Relaxed surfaces of P3N5 (P21/c)

Miller indices refer to the conventional cell with roughly a = 9.6 Å, b = 4.9 Å, c = 8.3 Å, beta = 110.6°. A slab's termination, or an adsorbate's site, needn't be the most stable one. Unless it was free, the lattice is the bulk crystal's, which may come from another functional.

A (100) slab (40 N and 24 P atoms), relaxed in PBEsol:
64
Lattice="4.9238 0 0 0 8.2732 0 0 0 29.9797" pbc="T T F"
N 2.53 1.921 6.973
N 4.856 6.057 6.973
P 1.955 3.305 7.334
N 0.402 3.44 7.286
P 0.507 7.441 7.334
N 2.06 7.576 7.286
N 4.509 0.389 7.59
N 2.877 4.526 7.59
P 2.92 0.592 7.724
P 4.466 4.729 7.724
N 2.541 0.756 9.379
N 4.845 4.893 9.379
N 1.864 3.269 10.416
N 0.598 7.405 10.416
P 2.815 2.006 10.496
N 4.333 2.403 10.513
P 0.335 3.667 10.495
P 4.571 6.143 10.496
N 3.052 6.539 10.513
P 2.127 7.804 10.495
N 2.445 0.776 11.658
N 0.016 4.913 11.658
P 2.037 1.223 13.22
N 0.484 1.513 13.236
P 0.425 5.359 13.22
N 1.978 5.649 13.236
N 2.961 2.443 13.649
N 4.425 6.579 13.649
P 4.484 2.469 14.061
P 2.902 6.605 14.061
N 0.136 4.047 14.213
N 2.326 8.183 14.213
N 4.788 2.404 15.767
N 2.598 6.54 15.767
P 0.44 3.981 15.919
P 2.022 8.118 15.919
N 1.963 4.008 16.331
N 0.499 8.144 16.331
N 2.946 0.801 16.744
N 4.44 4.938 16.744
P 4.498 1.091 16.759
P 2.887 5.227 16.759
N 4.907 1.537 18.322
N 2.478 5.674 18.322
P 0.353 0.307 19.484
P 4.589 2.783 19.485
N 0.59 4.047 19.467
P 2.109 4.444 19.484
P 2.796 6.92 19.485
N 1.872 8.184 19.467
N 3.06 3.181 19.564
N 4.326 7.318 19.564
N 0.079 1.558 20.601
N 2.383 5.694 20.601
P 0.458 1.721 22.256
P 2.004 5.858 22.256
N 2.047 1.924 22.389
N 0.415 6.061 22.389
P 2.969 3.146 22.646
P 4.417 7.282 22.646
N 4.522 3.01 22.694
N 2.864 7.147 22.694
N 0.068 0.393 23.007
N 2.394 4.53 23.007

A (10-1) slab (40 N and 24 P atoms), relaxed in PBEsol:
64
Lattice="4.9238 0 0 0 10.1978 0 0 0 28.064" pbc="T T F"
N 1.935 5.496 6.855
N 4.375 4.71 7.185
P 0.499 5.833 7.385
P 2.866 4.517 7.704
N 2.441 2.986 7.866
N 0.193 7.231 8.028
N 4.492 1.368 8.461
P 2.997 1.802 8.736
N 2.04 0.583 9.038
N 2.694 5.01 9.334
P 0.518 0.552 9.416
P 0.505 7.602 9.571
N 0.027 9.2 9.906
N 2.043 7.565 10.015
P 3.019 6.385 10.3
N 0.683 3.587 10.546
N 3.152 2.675 10.623
P 2.193 4.005 10.567
N 4.525 6.731 10.569
N 0.171 0.992 11.075
P 4.654 2.574 11.286
P 4.6 9.597 11.547
N 2.565 5.3 11.586
N 3.084 9.558 11.954
N 0.599 8.877 12.59
N 4.676 2.844 12.933
P 2.121 8.781 12.929
P 2.143 5.609 13.179
N 0.585 5.443 13.367
N 2.543 7.207 13.466
N 1.874 1.51 13.932
P 4.551 4.314 13.851
N 3.049 4.706 14.132
P 0.373 1.902 14.213
N 2.381 9.207 14.598
N 4.339 0.774 14.697
P 2.78 0.608 14.885
N 0.248 3.373 15.131
P 2.803 7.633 15.135
N 4.325 7.537 15.474
N 1.84 6.856 16.11
N 2.359 0.917 16.478
P 0.324 6.817 16.517
P 0.27 3.642 16.778
N 4.753 5.224 16.989
N 1.772 3.541 17.441
P 2.731 2.211 17.497
N 4.241 2.629 17.518
N 0.398 9.683 17.495
P 1.905 10.029 17.764
N 2.881 8.849 18.049
N 4.897 7.214 18.158
P 4.419 8.812 18.493
P 4.406 5.665 18.648
N 2.23 1.206 18.73
N 2.884 5.633 19.026
P 1.926 4.414 19.328
N 0.431 4.848 19.603
N 4.73 9.183 20.036
N 2.482 3.23 20.198
P 2.058 1.699 20.36
P 4.425 0.383 20.679
N 0.548 1.506 20.879
N 2.989 0.72 21.209

A (30-2) slab (80 N and 48 P atoms), relaxed in PBEsol:
128
Lattice="4.9238 0 0 0 25.433 0 0 0 24.6259" pbc="T T F"
N 4.831 7.809 6.662
N 2.555 20.526 6.662
N 1.876 6.16 7.416
N 0.586 18.877 7.416
P 0.353 6.531 7.573
P 2.109 19.247 7.573
N 2.343 3.499 7.752
N 4.349 5.269 7.755
N 0.119 16.215 7.752
N 3.037 17.986 7.755
N 4.4 1.731 7.877
P 4.561 8.796 7.875
N 2.986 14.448 7.877
P 2.824 21.512 7.875
P 2.807 5.04 8.022
N 0.453 10.23 7.981
P 4.578 17.756 8.022
N 2.009 22.947 7.981
N 3.003 9.221 8.076
N 4.382 21.937 8.076
N 1.955 0.848 8.237
P 2.896 2.117 8.166
P 1.982 10.344 8.168
N 0.507 13.564 8.237
P 4.49 14.833 8.166
P 0.48 23.061 8.168
P 0.44 0.751 8.634
P 2.022 13.467 8.634
N 2.497 11.815 8.708
N 4.889 24.532 8.708
N 0.093 7.716 9.067
N 2.369 20.432 9.067
N 2.564 5.035 9.739
N 4.822 17.752 9.739
N 0.083 0.738 10.339
N 2.378 13.455 10.339
N 0.562 3.364 10.428
P 2.87 11.815 10.42
N 1.9 16.081 10.428
P 4.516 24.532 10.42
N 3.028 2.447 10.524
N 4.358 15.164 10.524
P 2.069 3.743 10.657
P 0.341 7.548 10.678
N 4.397 11.652 10.703
P 0.393 16.46 10.657
P 2.121 20.265 10.678
N 2.989 24.368 10.703
P 4.56 2.228 10.992
P 2.837 6.12 11
N 1.887 7.363 11.03
P 2.826 14.944 10.992
P 4.549 18.837 11
N 0.575 20.08 11.03
N 1.918 10.741 11.072
N 0.544 23.457 11.072
N 4.351 6.415 11.329
N 3.035 19.132 11.329
N 4.824 8.992 11.47
P 0.395 10.618 11.464
N 2.562 21.708 11.47
P 2.067 23.335 11.464
N 2.317 4.783 11.995
N 0.145 17.5 11.995
N 4.779 2.049 12.631
N 2.606 14.766 12.631
P 4.529 8.931 13.162
N 0.1 10.557 13.156
P 2.857 21.647 13.162
N 2.362 23.274 13.156
N 1.889 0.417 13.297
N 0.573 13.134 13.297
P 0.375 0.712 13.626
P 2.098 4.605 13.634
N 3.006 8.808 13.554
N 3.037 12.185 13.595
P 2.087 13.429 13.626
P 0.364 17.321 13.634
N 4.379 21.525 13.554
N 4.349 24.902 13.595
N 0.527 7.897 13.923
P 4.583 12.001 13.947
N 1.935 20.613 13.923
P 2.803 24.717 13.947
P 4.531 3.089 13.968
P 2.855 15.805 13.968
N 0.566 4.385 14.102
N 1.896 17.101 14.102
N 3.024 3.468 14.198
P 2.054 7.734 14.206
N 4.362 16.185 14.198
P 0.408 20.45 14.206
N 2.545 6.094 14.287
N 4.84 18.811 14.287
N 0.102 1.797 14.887
N 2.36 14.514 14.887
N 4.83 11.833 15.559
N 2.555 24.549 15.559
N 2.427 7.734 15.918
N 0.035 20.45 15.918
P 2.902 6.081 15.992
P 4.483 18.798 15.992
N 4.417 5.984 16.389
N 2.969 18.701 16.389
P 0.434 4.715 16.46
P 2.941 9.205 16.458
P 2.028 17.432 16.46
P 4.444 21.921 16.458
P 0.345 1.793 16.604
N 4.471 9.319 16.645
N 1.92 10.328 16.55
P 2.117 14.509 16.604
N 2.915 22.035 16.645
N 0.541 23.044 16.55
N 1.938 5.101 16.749
N 0.524 17.817 16.749
P 0.362 10.753 16.751
P 2.099 23.469 16.751
N 1.887 1.563 16.871
N 4.805 3.334 16.873
N 0.575 14.28 16.871
N 2.58 16.05 16.873
P 2.815 0.302 17.053
P 4.571 13.018 17.053
N 4.338 0.672 17.21
N 3.048 13.388 17.21
N 0.093 11.74 17.964
N 2.369 24.456 17.964
